Relaxed structures: P-62m Pd2Ge(10-10) on F-43m GaAs(110)

5 cells of Pd2Ge(10-10) on 5 of GaAs(110), with [1-21-6] along [1-11]; the film is strained by +1.7% and −4.5% in the plane and +2.2% along its normal. The learned potential PET-MAD placed the film on the substrate, for up to three pairs of terminations. DFT then relaxed up to 6 Å on each side of the interface, with the rest of the substrate held and the rest of the film rigid, and the same atoms of each slab alone.

The interface (60 As, 60 Ga, 30 Ge and 60 Pd atoms), relaxed in r2SCAN+rVV10:
210
Lattice="-7.9899 5.6497 0 -3.9949 -11.2994 0 0 0 48" pbc="T T F"
As -4.003 -10.071 6.901
As -7.998 -4.421 6.901
As -4.003 -4.421 6.901
As -7.998 1.229 6.901
As -4.003 1.229 6.901
Ga -6 -8.879 7.57
Ga -9.995 -3.229 7.57
Ga -6 -3.229 7.57
Ga -2.005 -3.229 7.57
Ga -6 2.421 7.57
Ga -3.996 -11.285 9.055
Ga -7.991 -5.635 9.055
Ga -3.996 -5.635 9.055
Ga -7.991 0.015 9.055
Ga -3.996 0.015 9.055
As -9.99 -7.053 9.155
As -5.995 -7.053 9.155
As -9.99 -1.403 9.155
As -5.995 -1.403 9.155
As -2 -1.403 9.155
As -3.996 -9.912 11.12
As -7.991 -4.263 11.12
As -3.996 -4.263 11.12
As -7.991 1.387 11.12
As -3.996 1.387 11.12
Ga -5.992 -8.489 11.152
Ga -9.988 -2.839 11.152
Ga -5.992 -2.839 11.152
Ga -1.998 -2.839 11.152
Ga -5.993 2.811 11.152
As -5.992 -7.062 13.134
Ga -7.99 -5.65 13.134
Ga -3.995 -5.65 13.134
As -9.987 -1.412 13.134
As -5.992 -1.412 13.134
As -1.998 -1.412 13.134
Ga -7.99 0 13.134
Ga -3.995 0 13.134
Ga 0 0 13.134
As -5.992 4.237 13.134
As -3.995 -9.887 15.131
Ga -5.992 -8.475 15.131
As -7.99 -4.237 15.131
As -3.995 -4.237 15.131
Ga -9.987 -2.825 15.131
Ga -5.992 -2.825 15.131
Ga -1.998 -2.825 15.131
As -7.99 1.412 15.131
As -3.995 1.412 15.131
Ga -5.992 2.825 15.131
As -5.992 -7.062 17.129
Ga -7.99 -5.65 17.129
Ga -3.995 -5.65 17.129
As -9.987 -1.412 17.129
As -5.992 -1.412 17.129
As -1.998 -1.412 17.129
Ga -7.99 0 17.129
Ga -3.995 0 17.129
Ga 0 0 17.129
As -5.992 4.237 17.129
As -3.995 -9.887 19.126
Ga -5.992 -8.475 19.126
As -7.99 -4.237 19.126
As -3.995 -4.237 19.126
Ga -9.987 -2.825 19.126
Ga -5.992 -2.825 19.126
Ga -1.998 -2.825 19.126
As -7.99 1.412 19.126
As -3.995 1.412 19.126
Ga -5.992 2.825 19.126
As -5.992 -7.062 21.124
Ga -7.99 -5.65 21.124
Ga -3.995 -5.65 21.124
As -9.987 -1.412 21.124
As -5.992 -1.412 21.124
As -1.998 -1.412 21.124
Ga -7.99 0 21.124
Ga -3.995 0 21.124
Ga 0 0 21.124
As -5.992 4.237 21.124
As -3.995 -9.887 23.121
Ga -5.992 -8.475 23.121
As -7.99 -4.237 23.121
As -3.995 -4.237 23.121
Ga -9.987 -2.825 23.121
Ga -5.992 -2.825 23.121
Ga -1.998 -2.825 23.121
As -7.99 1.412 23.121
As -3.995 1.412 23.121
Ga -5.992 2.825 23.121
As -5.986 -7.072 25.132
Ga -7.994 -5.705 25.087
Ga -4.013 -5.621 25.136
As -9.991 -1.364 25.066
As -5.988 -1.432 25.129
As -2.011 -1.432 25.135
Ga -7.97 0.007 25.139
Ga -4.002 -0.02 25.095
Ga -0.031 -0.005 25.115
As -6.024 4.238 25.106
Ga -9.959 -2.87 26.942
As -4.045 1.428 27.047
As -4.027 -9.834 27.082
Ga -6.059 -8.475 27.144
As -7.981 -4.287 27.066
Ga -6.005 -2.886 27.106
Ga -6.023 2.813 27.09
As -3.969 -4.265 27.181
Ga -1.971 -2.814 27.172
As -7.992 1.397 27.17
As -9.944 -6.895 28.938
Ga -3.947 -5.964 28.962
Ga -4.094 0.017 29.017
Ga -3.992 -11.189 29.094
As -9.829 -1.64 29.054
As -6.034 -1.448 29.083
As -2.054 -1.305 29.125
As -6.063 -7.239 29.254
Ga -8.011 0.182 29.311
Ga -8.116 -5.027 29.393
Pd -8.1 -7.067 30.809
Pd -9.218 -3.249 30.808
Pd -2.036 -5.642 30.932
Pd -2.59 -2.82 30.95
Pd -3.402 1.497 30.876
Ge -3.518 -9.604 31.143
Ge -5.102 -2.677 31.112
Ge -6.57 3.816 31.287
Ge -4.478 -5.504 31.427
Ge -5.646 0.822 31.357
Pd -7.934 1.78 31.382
Pd -5.395 -8.075 31.5
Pd -7.339 -1.218 31.538
Pd -0.963 -0.438 31.469
Pd -6.827 -4.643 31.587
Pd -9.666 -5.344 32.761
Pd -4.125 -0.798 32.77
Pd -10.665 -1.943 32.872
Pd -4.947 2.63 33.032
Pd -3.132 -4.291 33.143
Ge -7.503 -6.643 33.213
Ge -8.328 -3.17 33.171
Ge -1.917 -2.101 33.199
Ge -2.691 1.281 33.208
Ge -9.036 -0.02 33.254
Pd -4.297 -9.808 33.503
Pd -5.873 -2.891 33.52
Pd -7.522 3.864 33.557
Pd -5.163 -6.252 33.651
Pd -6.675 0.475 33.655
Ge -3.953 -7.913 35.133
Pd -7.208 -4.797 35.141
Pd -9.802 -3.572 35.142
Pd -6.413 -8.273 35.162
Pd -8.997 -6.897 35.204
Pd -2.589 -5.932 35.247
Ge -11.091 -5.607 35.175
Ge -4.676 -4.452 35.234
Pd -3.417 -2.393 35.182
Pd -7.973 -1.527 35.223
Ge -5.503 -1.092 35.175
Pd -1.584 -0.366 35.196
Pd -4.178 0.915 35.179
Pd -8.813 1.897 35.15
Ge -6.296 2.333 35.215
Pd -4.322 -9.71 36.786
Pd -5.121 -6.32 36.786
Pd -5.92 -2.93 36.786
Pd -6.719 0.46 36.786
Pd -7.518 3.85 36.786
Ge -7.51 -6.672 37.154
Ge -8.309 -3.282 37.154
Ge -1.917 -2.152 37.154
Ge -9.107 0.107 37.154
Ge -2.716 1.237 37.154
Pd -9.755 -5.362 37.472
Pd -3.364 -4.232 37.472
Pd -10.554 -1.972 37.472
Pd -4.162 -0.842 37.472
Pd -4.962 2.548 37.472
Pd -5.853 -8.188 38.762
Pd -6.652 -4.798 38.762
Pd -7.451 -1.408 38.762
Pd -1.059 -0.278 38.762
Pd -8.25 1.982 38.762
Ge -3.564 -9.536 39.127
Ge -4.364 -6.146 39.127
Ge -5.162 -2.756 39.127
Ge -5.961 0.633 39.127
Ge -6.761 4.023 39.127
Pd -8.342 -6.873 39.5
Pd -9.141 -3.483 39.5
Pd -2.749 -2.353 39.5
Pd -9.94 -0.093 39.5
Pd -3.548 1.037 39.5
Pd -3.342 -7.73 40.774
Pd -10.533 -5.471 40.774
Pd -4.141 -4.341 40.774
Pd -4.94 -0.951 40.774
Pd -5.739 2.439 40.774
Pd -5.167 -9.804 41.059
Ge -7.252 -8.456 41.13
Pd -5.966 -6.414 41.059
Ge -8.051 -5.066 41.13
Ge -1.659 -3.936 41.13
Pd -6.765 -3.024 41.059
Ge -8.85 -1.676 41.13
Ge -2.458 -0.546 41.13
Pd -7.564 0.365 41.059
Pd -8.363 3.755 41.059

The strained slab of P-62m Pd2Ge(10-10) alone (30 Ge and 60 Pd atoms), relaxed in r2SCAN+rVV10:
90
Lattice="-7.9899 5.6497 0 -3.9949 -11.2994 0 0 0 24" pbc="T T F"
Pd -8.288 -7.125 6.887
Pd -9.256 -3.212 6.928
Pd -2.649 -2.628 6.912
Pd -9.94 -0.042 6.927
Pd -3.615 1.301 6.893
Ge -3.552 -9.604 7.248
Ge -5.93 0.681 7.242
Ge -6.745 4.127 7.243
Ge -4.392 -5.963 7.278
Ge -5.055 -2.936 7.264
Pd -5.629 -8.169 7.603
Pd -6.784 -4.775 7.623
Pd -7.166 -1.478 7.563
Pd -1.126 -0.276 7.569
Pd -8.045 1.994 7.598
Pd -4.289 -0.863 8.709
Pd -2.859 -7.566 8.807
Pd -9.755 -5.339 8.806
Pd -5.166 2.54 8.899
Pd -3.368 -4.274 8.987
Ge -7.57 -6.72 9.132
Ge -8.345 -3.2 9.138
Ge -2.749 1.21 9.113
Ge -1.986 -2.078 9.153
Ge -9.117 0.013 9.153
Pd -4.349 -9.794 9.619
Pd -5.249 -6.244 9.631
Pd -5.921 -2.997 9.629
Pd -6.771 0.417 9.62
Pd -7.592 3.925 9.596
Pd -6.431 -8.289 11.135
Ge -3.966 -7.869 11.126
Pd -8.991 -6.975 11.146
Pd -9.814 -3.533 11.114
Pd -3.41 -2.407 11.149
Ge -5.506 -1.095 11.143
Pd -4.183 0.921 11.118
Pd -8.84 1.909 11.111
Pd -2.566 -5.893 11.172
Ge -11.062 -5.596 11.191
Pd -7.253 -4.872 11.241
Ge -4.678 -4.477 11.218
Pd -7.984 -1.536 11.178
Pd -1.611 -0.377 11.249
Ge -6.34 2.299 11.154
Pd -4.323 -9.716 12.76
Pd -5.122 -6.326 12.76
Pd -5.921 -2.936 12.76
Pd -6.72 0.454 12.76
Pd -7.519 3.843 12.76
Ge -7.511 -6.679 13.128
Ge -8.31 -3.289 13.128
Ge -1.918 -2.159 13.128
Ge -9.109 0.101 13.128
Ge -2.717 1.231 13.128
Pd -9.757 -5.368 13.446
Pd -3.365 -4.238 13.446
Pd -10.556 -1.978 13.446
Pd -4.164 -0.848 13.446
Pd -4.963 2.542 13.446
Pd -5.854 -8.194 14.735
Pd -6.653 -4.804 14.735
Pd -7.452 -1.415 14.735
Pd -1.06 -0.285 14.735
Pd -8.251 1.975 14.735
Ge -3.566 -9.542 15.101
Ge -4.365 -6.153 15.101
Ge -5.164 -2.763 15.101
Ge -5.963 0.627 15.101
Ge -6.762 4.017 15.101
Pd -8.343 -6.879 15.474
Pd -9.142 -3.489 15.474
Pd -2.751 -2.359 15.474
Pd -9.941 -0.099 15.474
Pd -3.549 1.031 15.474
Pd -3.343 -7.737 16.748
Pd -10.534 -5.477 16.748
Pd -4.142 -4.347 16.748
Pd -4.941 -0.957 16.748
Pd -5.74 2.433 16.748
Pd -5.168 -9.81 17.033
Pd -5.967 -6.42 17.033
Pd -6.766 -3.031 17.033
Pd -7.566 0.359 17.033
Pd -8.364 3.749 17.033
Ge -7.253 -8.462 17.104
Ge -8.052 -5.072 17.104
Ge -1.661 -3.942 17.104
Ge -8.851 -1.683 17.104
Ge -2.459 -0.553 17.104

The interface (60 As, 60 Ga, 30 Ge and 60 Pd atoms), relaxed in r2SCAN+rVV10:
210
Lattice="-7.9899 5.6497 0 -3.9949 -11.2994 0 0 0 48" pbc="T T F"
As -4.003 -10.071 6.851
As -7.998 -4.421 6.851
As -4.003 -4.421 6.851
As -7.998 1.229 6.851
As -4.003 1.229 6.851
Ga -6 -8.879 7.52
Ga -9.995 -3.229 7.52
Ga -6 -3.229 7.52
Ga -2.005 -3.229 7.52
Ga -6 2.421 7.52
Ga -3.996 -11.285 9.005
Ga -7.991 -5.635 9.005
Ga -3.996 -5.635 9.005
Ga -7.991 0.015 9.005
Ga -3.996 0.015 9.005
As -9.99 -7.053 9.104
As -5.995 -7.053 9.104
As -9.99 -1.403 9.104
As -5.995 -1.403 9.104
As -2 -1.403 9.104
As -3.996 -9.912 11.07
Ga -5.992 -8.489 11.102
As -7.991 -4.263 11.07
As -3.996 -4.263 11.07
Ga -9.988 -2.839 11.102
Ga -5.992 -2.839 11.102
Ga -1.998 -2.839 11.102
As -7.991 1.387 11.07
As -3.996 1.387 11.07
Ga -5.993 2.811 11.102
As -5.992 -7.062 13.084
Ga -7.99 -5.65 13.084
Ga -3.995 -5.65 13.084
As -9.987 -1.412 13.084
As -5.992 -1.412 13.084
As -1.998 -1.412 13.084
Ga -7.99 0 13.084
Ga -3.995 0 13.084
Ga 0 0 13.084
As -5.992 4.237 13.084
As -3.995 -9.887 15.081
Ga -5.992 -8.475 15.081
As -7.99 -4.237 15.081
As -3.995 -4.237 15.081
Ga -9.987 -2.825 15.081
Ga -5.992 -2.825 15.081
Ga -1.998 -2.825 15.081
As -7.99 1.412 15.081
As -3.995 1.412 15.081
Ga -5.992 2.825 15.081
As -5.992 -7.062 17.079
Ga -7.99 -5.65 17.079
Ga -3.995 -5.65 17.079
As -9.987 -1.412 17.079
As -5.992 -1.412 17.079
As -1.998 -1.412 17.079
Ga -7.99 0 17.079
Ga -3.995 0 17.079
Ga 0 0 17.079
As -5.992 4.237 17.079
As -3.995 -9.887 19.076
Ga -5.992 -8.475 19.076
As -7.99 -4.237 19.076
As -3.995 -4.237 19.076
Ga -9.987 -2.825 19.076
Ga -5.992 -2.825 19.076
Ga -1.998 -2.825 19.076
As -7.99 1.412 19.076
As -3.995 1.412 19.076
Ga -5.992 2.825 19.076
As -5.992 -7.062 21.074
Ga -7.99 -5.65 21.074
Ga -3.995 -5.65 21.074
As -9.987 -1.412 21.074
As -5.992 -1.412 21.074
As -1.998 -1.412 21.074
Ga -7.99 0 21.074
Ga -3.995 0 21.074
Ga 0 0 21.074
As -5.992 4.237 21.074
As -3.995 -9.887 23.071
Ga -5.992 -8.475 23.071
As -7.99 -4.237 23.071
As -3.995 -4.237 23.071
Ga -9.987 -2.825 23.071
Ga -5.992 -2.825 23.071
Ga -1.998 -2.825 23.071
As -7.99 1.412 23.071
As -3.995 1.412 23.071
Ga -5.992 2.825 23.071
As -6.032 -7.03 25.03
Ga -7.989 5.615 25.021
Ga -3.993 -5.676 25.063
Ga -8.026 -5.621 25.088
As -9.97 -1.408 25.081
As -6.019 -1.392 25.059
As -1.999 -1.43 25.097
Ga -8.008 0.032 25.079
Ga -4.001 -0.012 25.092
As -5.995 4.235 25.058
As -3.98 -9.795 26.878
Ga -6.024 -8.543 26.925
As -4.02 -4.237 27.039
Ga -6.058 -2.873 26.982
As -8.037 -4.269 27.149
Ga -9.985 -2.761 27.128
Ga -2.032 -2.847 27.122
As -7.971 1.426 27.098
As -4.052 1.396 27.108
Ga -5.988 2.857 27.071
Ga -4.071 -11.094 28.86
As -5.894 -7.133 28.878
As -2.096 -1.208 28.951
Ga -7.94 -0.075 29.029
Ga -7.969 -5.841 29.057
As -6.155 4.317 29.051
Ga -3.977 -5.399 29.181
As -5.752 -1.923 29.245
As -9.996 -1.4 29.181
Ga -3.966 0.441 29.395
Ge -5.865 -9.002 30.799
Pd -6.083 -0.073 30.81
Pd -5.114 -3.695 30.856
Pd -6.779 3.053 31.04
Pd -3.859 -10.272 31.134
Pd -4.655 -6.883 31.125
Ge -0.903 -1.191 31.237
Ge -7.423 -2.316 31.284
Ge -8.227 1.141 31.32
Pd -9.166 -5.85 31.401
Ge -6.752 -5.455 31.413
Pd -2.624 -4.921 31.449
Pd -9.835 -2.584 31.383
Pd -3.415 -1.374 31.364
Pd -4.125 1.833 31.48
Pd -6.891 -7.394 33.032
Ge -3.713 -3.271 32.996
Pd -1.256 -2.926 33.049
Pd -8.492 -0.652 33.138
Ge -5.3 3.458 33.071
Ge -2.999 -6.668 33.162
Ge -10.256 -4.374 33.152
Pd -7.784 -3.968 33.197
Pd -5.845 -1.945 33.165
Ge -4.462 0.063 33.177
Pd -6.581 1.366 33.243
Pd -4.345 -8.641 33.25
Pd -5.122 -5.229 33.295
Pd -1.997 0.43 33.26
Pd -7.4 4.778 33.273
Pd -8.939 -5.995 34.72
Pd -2.536 -4.784 34.718
Pd -3.289 -1.544 34.726
Pd -4.109 1.958 34.726
Pd -9.741 -2.56 34.761
Ge -7.347 -2.194 35.147
Ge -8.13 1.137 35.141
Ge -5.762 -8.976 35.166
Ge -6.593 -5.603 35.182
Ge -0.937 -1.111 35.162
Pd -4.235 -6.895 35.517
Pd -11.453 -4.662 35.481
Pd -5.053 -3.518 35.528
Pd -5.766 -0.187 35.509
Pd -6.602 3.198 35.519
Pd -7.431 -7.492 36.725
Pd -8.23 -4.102 36.725
Pd -1.838 -2.972 36.725
Pd -9.029 -0.712 36.725
Pd -2.637 0.417 36.725
Ge -9.752 -6.192 37.084
Ge -3.36 -5.062 37.084
Ge -10.551 -2.802 37.084
Ge -4.159 -1.672 37.084
Ge -4.958 1.718 37.084
Pd -4.926 -8.792 37.493
Pd -5.725 -5.402 37.493
Pd -6.524 -2.012 37.493
Pd -7.323 1.378 37.493
Pd -8.122 4.767 37.493
Pd -8.245 -5.88 38.968
Pd -1.854 -4.75 38.968
Pd -9.045 -2.49 38.968
Pd -2.653 -1.36 38.968
Pd -3.451 2.029 38.968
Ge -6.136 -7.235 39.12
Ge -6.935 -3.845 39.12
Ge -7.734 -0.455 39.12
Ge -1.342 0.675 39.12
Ge -8.533 2.935 39.12
Pd -3.675 -6.842 39.153
Pd -10.866 -4.582 39.153
Pd -4.474 -3.452 39.153
Pd -5.273 -0.062 39.153
Pd -6.072 3.328 39.153
Pd -5.024 -8.798 40.725
Pd -5.824 -5.408 40.725
Pd -6.623 -2.019 40.725
Pd -7.421 1.371 40.725
Pd -8.22 4.761 40.725
Ge -9.802 -6.193 40.984
Ge -3.41 -5.063 40.984
Ge -10.601 -2.803 40.984
Ge -4.209 -1.673 40.984
Ge -5.008 1.717 40.984
Pd -7.718 -7.524 41.157
Pd -8.517 -4.134 41.157
Pd -2.125 -3.004 41.157
Pd -9.316 -0.744 41.157
Pd -2.924 0.386 41.157

The strained slab of P-62m Pd2Ge(10-10) alone (30 Ge and 60 Pd atoms), relaxed in r2SCAN+rVV10:
90
Lattice="-7.9899 5.6497 0 -3.9949 -11.2994 0 0 0 24" pbc="T T F"
Pd -3.833 -10.294 6.982
Pd -4.632 -6.904 6.982
Pd -5.431 -3.514 6.982
Pd -6.23 -0.124 6.982
Pd -7.029 3.266 6.982
Ge -5.913 -8.966 7.077
Ge -6.712 -5.576 7.077
Ge -7.511 -2.186 7.077
Ge -1.119 -1.056 7.077
Ge -8.31 1.204 7.077
Pd -9.109 -5.916 7.394
Pd -2.717 -4.786 7.394
Pd -9.908 -2.526 7.394
Pd -3.516 -1.396 7.394
Pd -4.315 1.994 7.394
Pd -6.953 -7.339 8.916
Pd -7.752 -3.949 8.916
Pd -1.36 -2.819 8.916
Pd -8.551 -0.56 8.916
Pd -2.159 0.571 8.916
Ge -3.044 -6.611 8.987
Ge -10.235 -4.351 8.987
Ge -3.843 -3.221 8.987
Ge -4.642 0.169 8.987
Ge -5.441 3.559 8.987
Pd -4.362 -8.639 9.167
Pd -5.161 -5.249 9.167
Pd -5.96 -1.859 9.167
Pd -6.759 1.531 9.167
Pd -7.558 4.921 9.167
Pd -8.98 -5.889 10.595
Pd -2.588 -4.759 10.595
Pd -9.779 -2.499 10.595
Pd -3.387 -1.37 10.595
Pd -4.186 2.02 10.595
Ge -5.828 -8.927 11.052
Ge -6.627 -5.537 11.052
Ge -7.426 -2.147 11.052
Ge -1.034 -1.018 11.052
Ge -8.225 1.242 11.052
Pd -4.262 -6.852 11.415
Pd -11.453 -4.592 11.415
Pd -5.061 -3.462 11.415
Pd -5.86 -0.072 11.415
Pd -6.659 3.318 11.415
Pd -7.492 -7.418 12.606
Pd -8.291 -4.028 12.606
Pd -1.899 -2.898 12.606
Pd -9.09 -0.638 12.606
Pd -2.698 0.492 12.606
Ge -9.813 -6.117 12.965
Ge -3.421 -4.987 12.965
Ge -10.612 -2.728 12.965
Ge -4.22 -1.598 12.965
Ge -5.019 1.792 12.965
Pd -4.987 -8.718 13.375
Pd -5.786 -5.328 13.375
Pd -6.585 -1.938 13.375
Pd -7.384 1.452 13.375
Pd -8.183 4.842 13.375
Pd -8.306 -5.806 14.849
Pd -1.914 -4.676 14.849
Pd -9.105 -2.416 14.849
Pd -2.713 -1.286 14.849
Pd -3.512 2.104 14.849
Ge -6.197 -7.16 15.001
Pd -3.736 -6.768 15.034
Pd -10.927 -4.508 15.034
Ge -6.996 -3.77 15.001
Pd -4.535 -3.378 15.034
Ge -7.795 -0.381 15.001
Pd -5.334 0.012 15.034
Ge -1.403 0.749 15.001
Ge -8.594 3.009 15.001
Pd -6.133 3.402 15.034
Pd -5.085 -8.724 16.607
Pd -5.884 -5.334 16.607
Pd -6.683 -1.944 16.607
Pd -0.291 -0.815 16.607
Pd -7.482 1.445 16.607
Ge -9.863 -6.119 16.866
Ge -3.471 -4.989 16.866
Ge -10.662 -2.729 16.866
Ge -4.27 -1.599 16.866
Ge -5.069 1.791 16.866
Pd -7.779 -7.45 17.038
Pd -8.578 -4.06 17.038
Pd -2.186 -2.93 17.038
Pd -9.377 -0.67 17.038
Pd -2.985 0.46 17.038

The interface (60 As, 60 Ga, 30 Ge and 60 Pd atoms), relaxed in r2SCAN+rVV10:
210
Lattice="-7.9899 5.6497 0 -3.9949 -11.2994 0 0 0 48" pbc="T T F"
As -4.003 -10.071 6.758
As -7.998 -4.421 6.758
As -4.003 -4.421 6.758
As -7.998 1.229 6.758
As -4.003 1.229 6.758
Ga -6 -8.879 7.427
Ga -9.995 -3.229 7.427
Ga -6 -3.229 7.427
Ga -2.005 -3.229 7.427
Ga -6 2.421 7.427
Ga -3.996 -11.285 8.911
Ga -7.991 -5.635 8.911
Ga -3.996 -5.635 8.911
Ga -7.991 0.015 8.911
Ga -3.996 0.015 8.911
As -9.99 -7.053 9.011
As -5.995 -7.053 9.011
As -9.99 -1.403 9.011
As -5.995 -1.403 9.011
As -2 -1.403 9.011
As -3.996 -9.912 10.977
Ga -5.992 -8.489 11.008
As -7.991 -4.263 10.977
As -3.996 -4.263 10.977
Ga -9.988 -2.839 11.008
Ga -5.992 -2.839 11.008
Ga -1.998 -2.839 11.008
As -7.991 1.387 10.977
As -3.996 1.387 10.977
Ga -5.993 2.811 11.008
As -5.992 -7.062 12.99
Ga -7.99 -5.65 12.99
Ga -3.995 -5.65 12.99
As -9.987 -1.412 12.99
As -5.992 -1.412 12.99
As -1.998 -1.412 12.99
Ga -7.99 0 12.99
Ga -3.995 0 12.99
Ga 0 0 12.99
As -5.992 4.237 12.99
As -3.995 -9.887 14.988
Ga -5.992 -8.475 14.988
As -7.99 -4.237 14.988
As -3.995 -4.237 14.988
Ga -9.987 -2.825 14.988
Ga -5.992 -2.825 14.988
Ga -1.998 -2.825 14.988
As -7.99 1.412 14.988
As -3.995 1.412 14.988
Ga -5.992 2.825 14.988
As -5.992 -7.062 16.985
Ga -7.99 -5.65 16.985
Ga -3.995 -5.65 16.985
As -9.987 -1.412 16.985
As -5.992 -1.412 16.985
As -1.998 -1.412 16.985
Ga -7.99 0 16.985
Ga -3.995 0 16.985
Ga 0 0 16.985
As -5.992 4.237 16.985
As -3.995 -9.887 18.983
Ga -5.992 -8.475 18.983
As -7.99 -4.237 18.983
As -3.995 -4.237 18.983
Ga -9.987 -2.825 18.983
Ga -5.992 -2.825 18.983
Ga -1.998 -2.825 18.983
As -7.99 1.412 18.983
As -3.995 1.412 18.983
Ga -5.992 2.825 18.983
As -5.992 -7.062 20.98
Ga -7.99 -5.65 20.98
Ga -3.995 -5.65 20.98
As -9.987 -1.412 20.98
As -5.992 -1.412 20.98
As -1.998 -1.412 20.98
Ga -7.99 0 20.98
Ga -3.995 0 20.98
Ga 0 0 20.98
As -5.992 4.237 20.98
As -3.995 -9.887 22.978
Ga -5.992 -8.475 22.978
As -7.99 -4.237 22.978
As -3.995 -4.237 22.978
Ga -9.987 -2.825 22.978
Ga -5.992 -2.825 22.978
Ga -1.998 -2.825 22.978
As -7.99 1.412 22.978
As -3.995 1.412 22.978
Ga -5.992 2.825 22.978
As -5.995 -7.028 24.929
Ga -7.992 5.633 24.949
Ga -8.014 -5.665 24.972
Ga -3.994 -5.627 24.985
As -9.984 -1.385 24.963
As -5.987 -1.433 24.975
As -2.007 -1.408 24.977
Ga -7.975 0.002 24.991
Ga -4.009 -0.004 24.984
As -6.01 4.216 24.986
As -4.014 -9.822 26.883
Ga -6.032 -8.486 26.859
Ga -9.951 -2.832 26.91
As -7.995 -4.271 26.982
As -3.955 -4.253 27.019
Ga -6.01 -2.882 26.953
Ga -1.975 -2.817 26.973
As -8 1.4 27.019
As -4.018 1.431 26.964
Ga -6.002 2.815 27.004
As -6.059 -7.098 28.827
Ga -3.888 -5.938 28.798
As -6.004 -1.313 28.817
Ga -0.09 -0.013 28.757
As -9.96 -6.907 28.874
As -2.165 -1.423 28.992
As -9.832 -1.753 29.14
Ga -8.208 0.169 29.137
Ga -4.003 0.188 29.071
Ga -7.924 -5.409 29.174
Ge -5.196 -2.755 30.716
Ge -3.914 -9.51 30.986
Pd -5.968 -8.196 31.017
Pd -2.407 -5.611 30.97
Pd -9.47 -3.455 31.003
Pd -2.746 -2.634 31.12
Pd -7.48 -1.435 31.078
Pd -1.098 -0.323 31.071
Pd -8.165 1.736 31.105
Ge -6.994 3.904 31.104
Pd -6.797 -4.515 31.199
Ge -4.833 -6.066 31.308
Ge -6.024 0.591 31.265
Pd -8.483 -6.765 31.405
Pd -3.655 0.977 31.444
Pd -10.748 -5.404 32.644
Pd -3.423 -7.733 32.688
Pd -4.955 -1.204 32.652
Pd -4.309 -4.184 32.758
Pd -5.831 2.504 32.758
Ge -1.841 -4.102 33.026
Ge -9.038 -1.668 33.04
Ge -2.601 -0.737 33.047
Ge -7.451 -8.373 33.089
Ge -8.388 -4.935 33.083
Pd -5.329 -9.775 33.318
Pd -8.372 3.697 33.401
Pd -5.913 -6.399 33.53
Pd -6.876 -2.942 33.499
Pd -7.372 0.28 33.519
Pd -9.276 -6.93 34.744
Pd -2.897 -5.847 34.709
Pd -10.034 -3.606 34.71
Pd -4.425 0.855 34.651
Pd -3.587 -2.459 34.795
Ge -4.308 -7.974 35.036
Ge -11.493 -5.659 35.032
Ge -5.114 -4.483 35.077
Ge -5.876 -1.192 35.07
Ge -6.681 2.248 35.075
Pd -6.707 -8.3 35.429
Pd -7.493 -4.896 35.417
Pd -8.326 -1.485 35.44
Pd -1.865 -0.352 35.396
Pd -9.06 1.836 35.377
Pd -4.58 -9.727 36.987
Pd -2.812 -7.646 37.037
Ge -7.897 -6.745 37.001
Pd -5.379 -6.338 36.987
Pd -10.002 -5.386 37.037
Pd -3.611 -4.256 37.037
Ge -8.696 -3.356 37.001
Pd -6.178 -2.948 36.987
Ge -2.304 -2.226 37.001
Pd -4.409 -0.866 37.037
Ge -9.495 0.034 37.001
Pd -6.977 0.442 36.987
Ge -3.103 1.164 37.001
Pd -5.208 2.524 37.037
Pd -7.776 3.832 36.987
Pd -6.673 -8.284 38.556
Pd -7.472 -4.894 38.556
Pd -8.271 -1.505 38.556
Pd -1.879 -0.375 38.556
Pd -9.07 1.885 38.556
Ge -4.286 -7.959 39.008
Ge -11.477 -5.699 39.008
Ge -5.085 -4.569 39.008
Ge -5.884 -1.18 39.008
Ge -6.683 2.21 39.008
Pd -9.171 -6.99 39.315
Pd -2.78 -5.86 39.315
Pd -9.97 -3.6 39.315
Pd -3.579 -2.47 39.315
Pd -4.378 0.919 39.315
Pd -5.33 -9.813 40.552
Pd -6.128 -6.423 40.552
Pd -6.927 -3.033 40.552
Pd -7.726 0.357 40.552
Pd -8.525 3.746 40.552
Ge -7.525 -8.513 40.909
Ge -8.324 -5.123 40.909
Ge -1.932 -3.993 40.909
Ge -9.123 -1.733 40.909
Ge -2.731 -0.604 40.909
Pd -3.532 -7.745 41.267
Pd -10.723 -5.485 41.267
Pd -4.33 -4.355 41.267
Pd -5.13 -0.965 41.267
Pd -5.928 2.425 41.267
